Relaxed structures: Pm-3m HoMg(100) on Fddd TiSi2(111)

8 cells of HoMg(100) on 5 of TiSi2(111), with [001] along [2-1-1]; the film is strained by +1.5% and −2.3% in the plane and +0.6% along its normal. The learned potential PET-MAD placed the film on the substrate, for up to three pairs of terminations. DFT then relaxed up to 6 Å on each side of the interface, with the rest of the substrate held and the rest of the film rigid, and the same atoms of each slab alone.

The interface (32 Ho, 32 Mg, 80 Si and 40 Ti atoms), relaxed in r2SCAN+rVV10:
184
Lattice="5.956 4.729 0 -11.8704 9.4581 0 0 0 43.2" pbc="T T F"
Si -1.162 3.969 7.055
Si 3.594 3.969 7.055
Si -9.476 8.698 7.055
Si -4.719 8.698 7.055
Si 0.037 8.698 7.055
Si 0.135 2.034 7.633
Si -8.179 6.763 7.633
Si -3.422 6.763 7.633
Si 1.334 6.763 7.633
Si -6.979 11.492 7.633
Ti -3.495 4.309 7.978
Ti 1.262 4.31 7.978
Ti -7.052 9.039 7.978
Ti -2.296 9.039 7.978
Ti -5.852 13.768 7.978
Ti -5.877 6.267 8.778
Ti -1.121 6.267 8.778
Ti 3.636 6.267 8.778
Ti -9.434 10.996 8.778
Ti -4.678 10.996 8.778
Si -1.075 3.755 9.389
Si 3.681 3.755 9.389
Si -9.389 8.484 9.389
Si -4.632 8.484 9.389
Si 0.124 8.484 9.389
Si 0.089 0.939 10.12
Si -3.468 5.668 10.12
Si 1.288 5.668 10.12
Si -7.025 10.397 10.12
Si -2.269 10.397 10.12
Si -3.538 3.168 10.392
Si 1.218 3.168 10.392
Si -7.095 7.897 10.392
Si -2.339 7.897 10.392
Si -5.896 12.626 10.392
Si -5.939 5.143 11.366
Si -1.183 5.144 11.366
Si 3.573 5.144 11.366
Si -9.496 9.873 11.366
Si -4.74 9.873 11.366
Ti -1.125 2.582 11.675
Ti -4.682 7.311 11.675
Ti 0.074 7.311 11.675
Ti -8.239 12.04 11.675
Ti -3.483 12.04 11.675
Ti -3.515 4.511 12.582
Ti 1.241 4.511 12.582
Ti -7.072 9.24 12.582
Ti -2.316 9.24 12.582
Ti -5.873 13.969 12.582
Si 1.262 1.989 12.906
Si -7.052 6.718 12.906
Si -2.295 6.718 12.906
Si 2.461 6.718 12.906
Si -5.852 11.447 12.906
Si -1.116 3.903 13.835
Si 3.64 3.903 13.835
Si -9.43 8.632 13.835
Si -4.673 8.632 13.835
Si 0.083 8.632 13.835
Si -1.179 1.402 14.116
Si -4.736 6.131 14.116
Si 0.021 6.131 14.116
Si -8.293 10.86 14.116
Si -3.536 10.86 14.116
Si -3.557 3.315 15.045
Si 1.2 3.315 15.045
Si -7.114 8.044 15.045
Si -2.357 8.044 15.045
Si -5.914 12.773 15.045
Ti -2.337 5.522 15.369
Ti 2.42 5.522 15.369
Ti -10.65 10.251 15.369
Ti -5.894 10.251 15.369
Ti -1.137 10.251 15.369
Ti -1.17 2.708 16.293
Ti -4.709 7.433 16.316
Ti 0.034 7.448 16.305
Ti -8.288 12.158 16.283
Ti -3.527 12.164 16.298
Si 0.076 4.91 16.597
Si 4.814 4.896 16.6
Si -8.239 9.633 16.645
Si -4.692 4.932 16.686
Si -3.499 9.661 16.676
Si -7.032 6.882 17.517
Si -5.879 11.578 17.542
Si 1.238 2.085 17.56
Si -2.291 6.886 17.576
Si 2.433 6.859 17.587
Si -2.381 4.332 17.824
Si 2.383 4.309 17.826
Si -10.678 9.027 17.839
Si -5.902 9.052 17.829
Si -1.178 9.078 17.817
Si -1.174 1.472 18.658
Si 0.04 6.234 18.686
Si -8.399 11.02 18.703
Si -3.63 11.037 18.879
Si -4.711 6.26 18.951
Ti 0.035 3.7 19.113
Ti -8.273 8.502 19.148
Ti -3.53 8.52 19.209
Ti -7.092 13.19 19.18
Ti 1.266 8.42 19.399
Ti -7.153 5.83 19.85
Ti -2.196 5.651 19.924
Ti -6.033 10.423 19.884
Ti 2.43 5.512 19.956
Ti -10.667 10.264 19.959
Si -2.269 3.071 20.236
Si -1.29 8.088 20.318
Si -5.821 7.883 20.517
Si -4.742 12.488 20.624
Si 2.285 3.09 20.707
Si -1.058 1.218 21.222
Si -8.164 10.506 21.198
Si 0.114 6.478 21.27
Si -2.62 9.666 21.647
Si -3.262 4.448 21.841
Ho -0.328 3.926 22.318
Ho -8.156 7.768 22.28
Ho -7.157 12.893 22.413
Ho -5.871 4.71 22.578
Ho -5.182 9.899 22.627
Ho 2.495 6.523 22.745
Ho -2.785 7.057 22.653
Ho -10.396 10.526 22.897
Mg -0.195 6.642 24.497
Mg -2.504 9.773 24.498
Mg 2.068 3.773 24.596
Mg -3.135 4.38 24.556
Mg -5.521 7.311 24.582
Mg -7.696 10.262 24.563
Mg -4.67 12.536 24.61
Mg -1.043 1.37 24.65
Ho -0.578 4.043 26.418
Ho -2.824 7.041 26.428
Ho 0.129 9.349 26.412
Ho -7.254 12.889 26.439
Ho 2.358 6.429 26.511
Ho -8.042 7.606 26.461
Ho -5.07 9.938 26.478
Ho -10.265 10.538 26.508
Mg -0.987 1.385 28.331
Mg 1.991 3.75 28.331
Mg -3.21 4.341 28.331
Mg -0.232 6.705 28.331
Mg -5.433 7.296 28.331
Mg -2.455 9.661 28.331
Mg -7.657 10.252 28.331
Mg -4.679 12.616 28.331
Ho -0.61 4.045 30.224
Ho -5.811 4.636 30.224
Ho 2.368 6.41 30.224
Ho -2.833 7.001 30.224
Ho -8.034 7.592 30.224
Ho -5.056 9.956 30.224
Ho -10.257 10.547 30.224
Ho -7.279 12.912 30.224
Mg -0.985 1.385 32.126
Mg 1.993 3.749 32.126
Mg -3.208 4.34 32.126
Mg -0.23 6.705 32.126
Mg -5.431 7.296 32.126
Mg -2.453 9.661 32.126
Mg -7.654 10.252 32.126
Mg -4.676 12.616 32.126
Ho -0.609 4.043 34.064
Ho -5.81 4.634 34.064
Ho 2.369 6.408 34.064
Ho -2.832 6.999 34.064
Ho -8.033 7.59 34.064
Ho -5.055 9.954 34.064
Ho -10.256 10.545 34.064
Ho -7.278 12.91 34.064
Mg -0.984 1.383 36.048
Mg 1.994 3.747 36.048
Mg -3.207 4.338 36.048
Mg -0.229 6.703 36.048
Mg -5.43 7.294 36.048
Mg -2.452 9.659 36.048
Mg -7.653 10.25 36.048
Mg -4.675 12.614 36.048

The strained slab of Pm-3m HoMg(100) alone (32 Ho and 32 Mg atoms), relaxed in r2SCAN+rVV10:
64
Lattice="5.956 4.729 0 -11.8704 9.4581 0 0 0 26.88" pbc="T T F"
Ho -0.592 4.057 6.845
Ho -5.793 4.648 6.845
Ho 2.386 6.421 6.845
Ho -2.815 7.012 6.845
Ho -8.016 7.604 6.845
Ho -5.038 9.968 6.845
Ho -10.239 10.559 6.845
Ho -7.261 12.924 6.845
Mg -0.97 1.397 8.649
Mg 2.008 3.761 8.649
Mg -3.193 4.352 8.649
Mg -0.215 6.717 8.649
Mg -5.416 7.308 8.649
Mg -2.438 9.672 8.649
Mg -7.639 10.264 8.649
Mg -4.661 12.628 8.649
Ho -0.592 4.057 10.53
Ho -5.793 4.648 10.53
Ho 2.386 6.421 10.53
Ho -2.815 7.012 10.53
Ho -8.016 7.603 10.53
Ho -5.038 9.968 10.53
Ho -10.239 10.559 10.53
Ho -7.261 12.924 10.53
Mg -0.97 1.397 12.443
Mg 2.008 3.761 12.443
Mg -3.193 4.352 12.443
Mg -0.215 6.717 12.443
Mg -5.416 7.308 12.443
Mg -2.438 9.672 12.443
Mg -7.639 10.264 12.443
Mg -4.661 12.628 12.443
Ho -0.592 4.057 14.336
Ho -5.793 4.648 14.336
Ho 2.386 6.421 14.336
Ho -2.815 7.012 14.336
Ho -8.016 7.603 14.336
Ho -5.038 9.968 14.336
Ho -10.239 10.559 14.336
Ho -7.262 12.924 14.336
Mg -0.968 1.396 16.239
Mg 2.01 3.761 16.239
Mg -3.191 4.352 16.239
Mg -0.213 6.717 16.239
Mg -5.414 7.308 16.239
Mg -2.436 9.672 16.239
Mg -7.637 10.263 16.239
Mg -4.659 12.628 16.239
Ho -0.592 4.055 18.177
Ho -5.793 4.646 18.177
Ho 2.386 6.419 18.177
Ho -2.815 7.01 18.177
Ho -8.016 7.601 18.177
Ho -5.038 9.966 18.177
Ho -10.239 10.557 18.177
Ho -7.261 12.922 18.177
Mg -0.967 1.394 20.16
Mg 2.011 3.759 20.16
Mg -3.19 4.35 20.16
Mg -0.212 6.715 20.16
Mg -5.413 7.306 20.16
Mg -2.435 9.67 20.16
Mg -7.636 10.261 20.16
Mg -4.658 12.626 20.16

The interface (32 Ho, 32 Mg, 80 Si and 40 Ti atoms), relaxed in r2SCAN+rVV10:
184
Lattice="5.956 4.729 0 -11.8704 9.4581 0 0 0 43.2" pbc="T T F"
Si -1.162 3.969 7.374
Si 3.594 3.969 7.374
Si -9.476 8.698 7.374
Si -4.719 8.698 7.374
Si 0.037 8.698 7.374
Si 0.135 2.034 7.952
Si -8.179 6.763 7.952
Si -3.422 6.763 7.952
Si 1.334 6.763 7.952
Si -6.979 11.492 7.952
Ti -3.495 4.309 8.297
Ti 1.262 4.31 8.297
Ti -7.052 9.039 8.297
Ti -2.296 9.039 8.297
Ti -5.852 13.768 8.297
Ti -5.877 6.267 9.097
Ti -1.121 6.267 9.097
Ti 3.636 6.267 9.097
Ti -9.434 10.996 9.097
Ti -4.678 10.996 9.097
Si -1.075 3.755 9.709
Si 3.681 3.755 9.709
Si -9.389 8.484 9.709
Si -4.632 8.484 9.709
Si 0.124 8.484 9.709
Si 0.089 0.939 10.439
Si -3.468 5.668 10.439
Si 1.288 5.668 10.439
Si -7.025 10.397 10.439
Si -2.269 10.397 10.439
Si -3.538 3.168 10.711
Si 1.218 3.168 10.711
Si -7.095 7.897 10.711
Si -2.339 7.897 10.711
Si -5.896 12.626 10.711
Si -5.939 5.143 11.685
Si -1.183 5.144 11.685
Si 3.573 5.144 11.685
Si -9.496 9.873 11.685
Si -4.74 9.873 11.685
Ti -1.125 2.582 11.995
Ti -4.682 7.311 11.995
Ti 0.074 7.311 11.995
Ti -8.239 12.04 11.995
Ti -3.483 12.04 11.995
Ti -3.515 4.511 12.902
Ti 1.241 4.511 12.902
Ti -7.072 9.24 12.902
Ti -2.316 9.24 12.902
Ti -5.873 13.969 12.902
Si 1.262 1.989 13.226
Si -7.052 6.718 13.226
Si -2.295 6.718 13.226
Si 2.461 6.718 13.226
Si -5.852 11.447 13.226
Si -1.116 3.903 14.155
Si 3.64 3.903 14.155
Si -9.43 8.632 14.155
Si -4.673 8.632 14.155
Si 0.083 8.632 14.155
Si -1.179 1.402 14.436
Si -4.736 6.131 14.436
Si 0.021 6.131 14.436
Si -8.293 10.86 14.436
Si -3.536 10.86 14.436
Si -3.557 3.315 15.365
Si 1.2 3.315 15.365
Si -7.114 8.044 15.365
Si -2.357 8.044 15.365
Si -5.914 12.773 15.365
Ti -2.337 5.522 15.689
Ti 2.42 5.522 15.689
Ti -10.65 10.251 15.689
Ti -5.894 10.251 15.689
Ti -1.137 10.251 15.689
Ti -1.165 2.72 16.61
Ti -4.723 7.432 16.622
Ti 0.039 7.444 16.632
Ti -8.284 12.173 16.604
Ti -3.526 12.159 16.609
Si 4.811 4.916 16.895
Si -8.26 9.644 16.914
Si -4.689 4.912 16.954
Si 0.075 4.914 16.955
Si -3.503 9.643 16.956
Si 1.256 2.125 17.883
Si -7.108 6.841 17.878
Si -2.306 6.856 17.899
Si 2.458 6.865 17.905
Si -5.891 11.568 17.864
Si 2.371 4.337 18.138
Si -2.379 4.373 18.127
Si -10.706 9.035 18.105
Si -5.957 9.036 18.116
Si -1.193 9.069 18.172
Si -1.121 1.491 18.974
Si -4.804 6.264 19.047
Si -8.313 10.966 19.012
Si 0.061 6.252 19.074
Si -3.586 10.953 19.097
Ti -8.358 8.472 19.423
Ti -7.135 13.198 19.412
Ti -4.746 3.786 19.525
Ti -3.563 8.433 19.497
Ti 0.042 3.735 19.573
Ti -5.988 10.283 20.233
Ti 2.526 5.54 20.326
Ti -10.637 10.218 20.252
Ti -1.246 10.372 20.344
Si -2.389 3.125 20.374
Ti -2.297 5.62 20.353
Si 2.382 3.047 20.609
Si -6.026 7.829 20.625
Si -4.879 12.483 20.587
Si -1.072 7.819 20.656
Si -1.04 1.403 21.477
Si -4.606 5.84 21.521
Si -8.249 10.46 21.517
Si 0.278 5.737 21.565
Si -3.621 10.036 21.561
Mg 4.322 3.709 22.447
Mg -8.762 7.926 22.367
Mg 2.006 7.47 22.513
Mg -2.925 7.625 22.504
Mg -1.249 4.073 22.697
Mg 1.213 1.815 22.825
Mg -0.461 9.445 22.904
Mg -5.612 10.957 22.883
Ho -5.807 7.824 23.707
Ho 1.641 4.504 24.2
Ho -0.611 6.864 24.363
Ho -2.986 10.231 24.41
Ho -1.462 1.71 24.484
Ho -3.686 5.048 24.457
Ho -8.14 10.698 24.497
Ho -5.067 13.295 24.701
Mg -6.302 5.147 26.178
Mg -3.305 7.61 26.222
Mg -8.306 8.055 26.248
Mg -5.532 10.393 26.231
Mg 1.187 1.817 26.269
Mg 4.067 3.898 26.337
Mg -1.033 4.42 26.262
Mg 1.938 6.997 26.29
Ho -1.424 1.905 28.158
Ho 1.554 4.27 28.158
Ho -3.647 4.861 28.158
Ho -0.669 7.225 28.158
Ho -5.87 7.816 28.158
Ho -2.892 10.181 28.158
Ho -8.093 10.772 28.158
Ho -5.115 13.137 28.158
Mg 1.177 1.61 30.051
Mg 4.155 3.974 30.051
Mg -1.046 4.565 30.051
Mg -6.248 5.156 30.051
Mg 1.931 6.93 30.051
Mg -3.27 7.521 30.051
Mg -8.471 8.112 30.051
Mg -5.493 10.476 30.051
Ho -1.427 1.905 31.98
Ho 1.551 4.27 31.98
Ho -3.65 4.861 31.98
Ho -0.672 7.226 31.98
Ho -5.873 7.817 31.98
Ho -2.895 10.181 31.98
Ho -8.096 10.772 31.98
Ho -5.118 13.137 31.98
Mg 1.178 1.612 33.905
Mg 4.156 3.976 33.905
Mg -1.045 4.567 33.905
Mg -6.246 5.159 33.905
Mg 1.933 6.932 33.905
Mg -3.268 7.523 33.905
Mg -8.469 8.114 33.905
Mg -5.491 10.479 33.905
Ho -1.423 1.904 35.773
Ho 1.556 4.269 35.773
Ho -3.646 4.86 35.773
Ho -0.668 7.224 35.773
Ho -5.869 7.815 35.773
Ho -2.891 10.18 35.773
Ho -8.092 10.771 35.773
Ho -5.114 13.136 35.773

The strained slab of Pm-3m HoMg(100) alone (32 Ho and 32 Mg atoms), relaxed in r2SCAN+rVV10:
64
Lattice="5.956 4.729 0 -11.8704 9.4581 0 0 0 26.88" pbc="T T F"
Mg 1.096 1.588 6.748
Mg 4.074 3.953 6.748
Mg -1.127 4.544 6.748
Mg -6.329 5.135 6.748
Mg 1.851 6.908 6.748
Mg -3.351 7.499 6.748
Mg -8.552 8.091 6.748
Mg -5.574 10.455 6.748
Ho -1.505 1.884 8.751
Ho 1.473 4.248 8.751
Ho -3.728 4.84 8.751
Ho -0.75 7.204 8.751
Ho -5.951 7.795 8.751
Ho -2.973 10.16 8.751
Ho -8.174 10.751 8.751
Ho -5.196 13.115 8.751
Mg 1.095 1.589 10.664
Mg 4.073 3.953 10.664
Mg -1.128 4.544 10.664
Mg -6.329 5.135 10.664
Mg 1.85 6.909 10.664
Mg -3.351 7.5 10.664
Mg -8.553 8.091 10.664
Mg -5.575 10.456 10.664
Ho -1.506 1.884 12.544
Ho 1.472 4.249 12.544
Ho -3.729 4.84 12.544
Ho -0.751 7.205 12.544
Ho -5.952 7.796 12.544
Ho -2.974 10.16 12.544
Ho -8.175 10.751 12.544
Ho -5.198 13.116 12.544
Mg 1.094 1.589 14.438
Mg 4.072 3.953 14.438
Mg -1.129 4.544 14.438
Mg -6.33 5.135 14.438
Mg 1.849 6.909 14.438
Mg -3.352 7.5 14.438
Mg -8.553 8.091 14.438
Mg -5.575 10.456 14.438
Ho -1.509 1.885 16.366
Ho 1.469 4.249 16.366
Ho -3.732 4.84 16.366
Ho -0.754 7.205 16.366
Ho -5.955 7.796 16.366
Ho -2.977 10.16 16.366
Ho -8.178 10.752 16.366
Ho -5.2 13.116 16.366
Mg 1.096 1.591 18.291
Mg 4.074 3.956 18.291
Mg -1.127 4.547 18.291
Mg -6.328 5.138 18.291
Mg 1.851 6.911 18.291
Mg -3.35 7.502 18.291
Mg -8.551 8.093 18.291
Mg -5.573 10.458 18.291
Ho -1.505 1.883 20.159
Ho 1.473 4.248 20.159
Ho -3.728 4.839 20.159
Ho -0.75 7.204 20.159
Ho -5.951 7.795 20.159
Ho -2.973 10.159 20.159
Ho -8.174 10.75 20.159
Ho -5.196 13.115 20.159
